Relaxed surfaces of CaGeSe2 (Pm)

Miller indices refer to the conventional cell with roughly a = 4.2 Å, b = 4.1 Å, c = 5.9 Å, beta = 91.1°. A slab's termination, or an adsorbate's site, needn't be the most stable one. Unless it was free, the lattice is the bulk crystal's, which may come from another functional.

A (110) slab (5 Ca, 5 Ge and 10 Se atoms), relaxed in r2SCAN+rVV10 with the first 4 atoms held:
20
Lattice="5.841 0 0 -0.088 5.8783 0 0 0 26.9773" pbc="T T F"
Se 0.044 2.832 13.347
Se 3.142 0.055 13.478
Ca 0.123 5.791 13.465
Ge 3.262 2.633 13.631
Se 3.103 0.094 7.596
Se 5.797 2.823 7.716
Ca 0.081 5.786 7.671
Ge 3.241 2.64 7.858
Ge 0.291 2.687 10.404
Se 0.195 0.061 10.534
Se 2.954 2.846 10.484
Ca 3.02 5.805 10.494
Se 0.228 0.081 16.371
Ge 0.314 2.69 16.379
Se 3.015 2.847 16.405
Ca 3.054 5.8 16.401
Ge 3.328 2.626 19.061
Se 0.014 2.838 19.135
Ca 0.133 5.804 19.227
Se 3.16 0.096 19.316

A (010) slab (8 Ca, 8 Ge and 16 Se atoms), relaxed in r2SCAN+rVV10:
32
Lattice="5.8789 0 0 0.1748 8.4048 0 0 0 31.2433" pbc="T T F"
Se 0.313 2.089 7.529
Ge 2.732 2.149 7.93
Ca 0.06 0.147 9.545
Ca 5.947 4.054 9.533
Se 2.993 4.304 9.51
Se 2.967 0.221 9.644
Ge 2.825 5.949 11.542
Se 0.215 6.262 11.462
Se 0.188 2.08 11.629
Ge 2.833 1.873 11.654
Se 2.898 0.095 13.632
Ca 5.911 4.213 13.592
Se 2.957 4.346 13.601
Ca 6.025 8.35 13.587
Ge 2.758 1.831 15.608
Se 0.133 2.061 15.607
Ge 2.845 6.034 15.635
Se 0.22 6.263 15.636
Se 2.869 0.144 17.642
Se 2.985 4.297 17.611
Ca 5.823 0.01 17.651
Ca 5.938 4.147 17.657
Ge 2.921 6.076 19.59
Se 0.275 6.282 19.614
Ge 2.738 1.746 19.701
Se 0.127 2.06 19.782
Se 3.055 4.423 21.599
Se 2.906 0.102 21.733
Ca 0.147 4.349 21.698
Ca 6.035 8.257 21.711
Ge 2.819 6.352 23.313
Se 0.4 6.292 23.714

A (001) slab (3 Ca, 3 Ge and 6 Se atoms), relaxed in r2SCAN+rVV10 with the first 4 atoms held:
12
Lattice="4.0558 0 0 0 4.2033 0 0 0 29.6928" pbc="T T F"
Ca 0 4.084 13.388
Se 2.028 1.998 13.53
Ge 2.028 2.164 16.11
Se 0 3.853 16.305
Se 2.028 2.132 7.53
Ca 0 0.015 7.682
Ge 2.028 2.227 10.342
Se 0 3.88 10.46
Se 2.028 1.83 19.28
Ca 0 3.912 19.304
Ge 2.028 2.041 21.895
Se 0 3.652 22.16

A (111) slab (6 Ca, 6 Ge and 12 Se atoms), relaxed in r2SCAN+rVV10 with the first 8 atoms held:
24
Lattice="5.841 0 0 2.7283 6.6006 0 0 0 29.3659" pbc="T T F"
Ca 2.939 3.941 12.708
Se 5.87 4.063 12.782
Se 0.044 0.011 13.893
Ge 5.99 6.307 14.059
Ca 5.964 2.613 15.307
Se 3.054 2.734 15.381
Se 5.797 5.284 16.492
Ge 3.174 4.979 16.658
Se 3.067 0.062 7.479
Ca 0.124 0.103 7.668
Ge 3.132 2.266 8.813
Se 5.669 2.584 8.819
Ca 5.797 5.248 10.057
Se 2.881 5.413 10.166
Se 2.88 1.345 11.239
Ge 6.067 1.147 11.301
Ca 3.103 1.263 17.932
Se 6.031 1.418 17.995
Ge 6.117 3.637 19.341
Se 3.005 3.91 19.254
Ca 0.216 0.036 20.505
Se 3.161 0.145 20.636
Ge 3.406 2.471 21.507
Se 5.908 2.649 21.663
